Relaxed structures: Sr0.5Ca0.5Zr0.75Hf0.25O3/PbTiO3 on YSc0.25In0.75O3(001)

Each layer is strained to the substrate's lattice, and an alloy is one ordered cell. In a superlattice, the layers' middles were held while the interfaces relaxed.

Bulk Sr0.5Ca0.5Zr0.75Hf0.25O3, strained in its (001) plane, started from a⁻a⁻c⁺ tilts (Sr0.5Ca0.5Zr0.75Hf0.25O3), relaxed in r2SCAN:
{"group": "P-1", "cell": {"a": 5.65, "b": 5.65, "c": 8.214, "alpha": 90.02, "beta": 90.03, "gamma": 90.0}, "sites": [["Ca", "2i", 0.4654, 0.0016, 0.7486], ["Hf", "1h", 0.5, 0.5, 0.5], ["O", "2i", 0.0488, 0.93, 0.7499], ["O", "2i", 0.1956, 0.3048, 0.9699], ["O", "2i", 0.1991, 0.3029, 0.5304], ["O", "2i", 0.3038, 0.8017, 0.4469], ["O", "2i", 0.3051, 0.805, 0.0543], ["O", "2i", 0.4966, 0.4109, 0.2513], ["Sr", "2i", 0.0348, 0.5065, 0.2505], ["Zr", "1a", 0, 0, 0], ["Zr", "1b", 0, 0, 0.5], ["Zr", "1e", 0.5, 0.5, 0]]}

Bulk Sr0.5Ca0.5Zr0.75Hf0.25O3, strained in its (001) plane, started from a⁻a⁻c⁻ tilts (Sr0.5Ca0.5Zr0.75Hf0.25O3), relaxed in r2SCAN:
{"group": "P-1", "cell": {"a": 5.65, "b": 5.65, "c": 8.264, "alpha": 90.09, "beta": 90.14, "gamma": 90.0}, "sites": [["Ca", "2i", 0.0129, 0.5131, 0.2626], ["Hf", "1h", 0.5, 0.5, 0.5], ["O", "2i", 0.0413, 0.94, 0.2498], ["O", "2i", 0.1875, 0.3143, 0.5005], ["O", "2i", 0.1911, 0.691, 0.9454], ["O", "2i", 0.3048, 0.803, 0.5368], ["O", "2i", 0.3119, 0.1882, 0], ["O", "2i", 0.4415, 0.5405, 0.2509], ["Sr", "2i", 0.4961, 0.9959, 0.2446], ["Zr", "1a", 0, 0, 0], ["Zr", "1b", 0, 0, 0.5], ["Zr", "1e", 0.5, 0.5, 0]]}

Bulk PbTiO3, strained in its (001) plane, started from a⁻a⁻c⁻ tilts (PbTiO3), relaxed in r2SCAN:
{"group": "C2/c", "cell": {"a": 9.604, "b": 5.65, "c": 5.65, "beta": 126.04}, "sites": [["O", "4e", 0, 0.2236, 0.75], ["O", "8f", 0.2352, 0.4999, 0.2353], ["Pb", "4e", 0, 0.2538, 0.25], ["Ti", "4c", 0.25, 0.25, 0]]}

A superlattice of the two layers (6 Ca, 3 Hf, 72 O, 11 Pb, 7 Sr, 11 Ti and 10 Zr atoms), relaxed in r2SCAN:
120
Lattice="5.65 0 0 0 5.65 0 -0.0086 0.0149 48.0565" pbc="T T T"
O 4.071 1.139 0.039
O 4.466 4.063 0.08
O 0.192 5.561 1.912
Pb 2.858 0.203 1.998
O 2.661 2.666 1.973
Pb 5.628 3.099 1.957
Ti 0.025 0.152 3.846
O 4.233 1.309 3.78
O 4.252 4.139 3.752
Ti 2.821 2.96 3.895
O 1.433 1.323 4.016
O 1.417 4.154 3.99
O 2.981 2.74 5.83
Pb 0.01 3.026 5.843
O 5.503 5.549 5.825
Pb 2.835 0.183 5.853
O 1.412 1.413 7.653
O 1.413 4.238 7.653
Ti 2.825 2.825 7.767
Ti 0 5.65 7.767
O 4.237 1.412 7.882
O 4.238 4.237 7.882
O 2.676 2.825 9.709
Pb 5.629 2.824 9.709
Pb 2.846 5.649 9.709
O 0.149 5.65 9.709
O 4.237 1.412 11.537
O 4.238 4.237 11.537
Ti 2.825 2.825 11.651
Ti 0 5.65 11.651
O 1.412 1.413 11.765
O 1.413 4.238 11.765
Pb 0.021 2.826 13.593
O 2.974 2.825 13.593
O 5.501 5.65 13.593
Pb 2.804 5.651 13.593
O 1.32 1.438 15.445
O 1.346 4.253 15.433
Ti 2.959 2.82 15.54
Ti 0.118 5.632 15.522
O 4.157 1.418 15.605
O 4.168 4.25 15.619
O 5.612 0.051 17.471
Pb 0.23 2.726 17.462
O 2.614 2.842 17.471
Pb 3.084 5.624 17.454
O 4.146 1.435 19.341
O 4.142 4.289 19.341
Ti 2.971 2.839 19.422
Ti 0.104 5.613 19.438
O 1.316 1.433 19.535
O 1.353 4.28 19.512
Sr 2.881 0.04 21.269
O 5.435 0.028 21.347
Pb 0.164 2.73 21.302
O 2.857 2.819 21.344
O 1.776 4.606 23.244
O 1.042 1.772 23.289
Zr 2.822 2.81 23.478
Zr 0.022 5.605 23.461
O 3.91 1.093 23.572
O 4.525 3.94 23.9
O 0.357 0.243 25.502
Ca 0.038 2.613 25.491
O 2.359 2.847 25.518
Sr 2.868 5.473 25.486
O 4.553 3.913 27.12
O 3.935 1.111 27.308
Zr 0.001 5.644 27.549
Hf 2.846 2.829 27.552
O 1.719 4.522 27.792
O 1.129 1.712 27.962
Sr 2.79 0.202 29.582
O 3.338 2.808 29.581
Ca 0.016 3.023 29.564
O 5.249 5.371 29.589
O 1.099 1.729 31.182
O 1.719 4.55 31.381
Zr 2.822 2.831 31.628
Zr -0.003 5.656 31.628
O 3.925 1.111 31.875
O 4.545 3.932 32.074
O 0.391 0.282 33.682
Ca 5.637 2.636 33.693
O 2.317 2.851 33.692
Sr 2.858 5.46 33.686
O 4.525 3.941 35.299
O 3.934 1.133 35.485
Hf 2.82 2.833 35.735
Zr -0.005 5.658 35.735
O 1.707 4.534 35.985
O 1.116 1.725 36.172
Sr 2.783 0.206 37.784
O 3.323 2.815 37.778
Ca 0.004 3.03 37.777
O 5.249 5.384 37.788
O 1.097 1.732 39.379
O 1.708 4.557 39.585
Zr 5.639 0.017 39.836
Zr 2.811 2.839 39.831
O 3.92 1.125 40.086
O 4.531 3.947 40.292
O 0.386 0.305 41.889
Ca 5.608 2.656 41.92
O 2.288 2.864 41.885
Sr 2.847 5.467 41.885
O 4.49 3.981 43.516
O 3.911 1.153 43.665
Zr 5.634 0.038 43.927
Hf 2.783 2.841 43.912
O 1.69 4.564 44.17
O 1.07 1.771 44.374
O 3.282 2.81 45.934
Sr 2.771 0.178 45.996
O 5.281 5.477 46.005
Ca 5.628 3.069 46.067
O 1.172 1.525 47.621
O 1.468 4.395 47.692
Ti 5.6 0.088 47.888
Zr 2.809 2.906 47.944
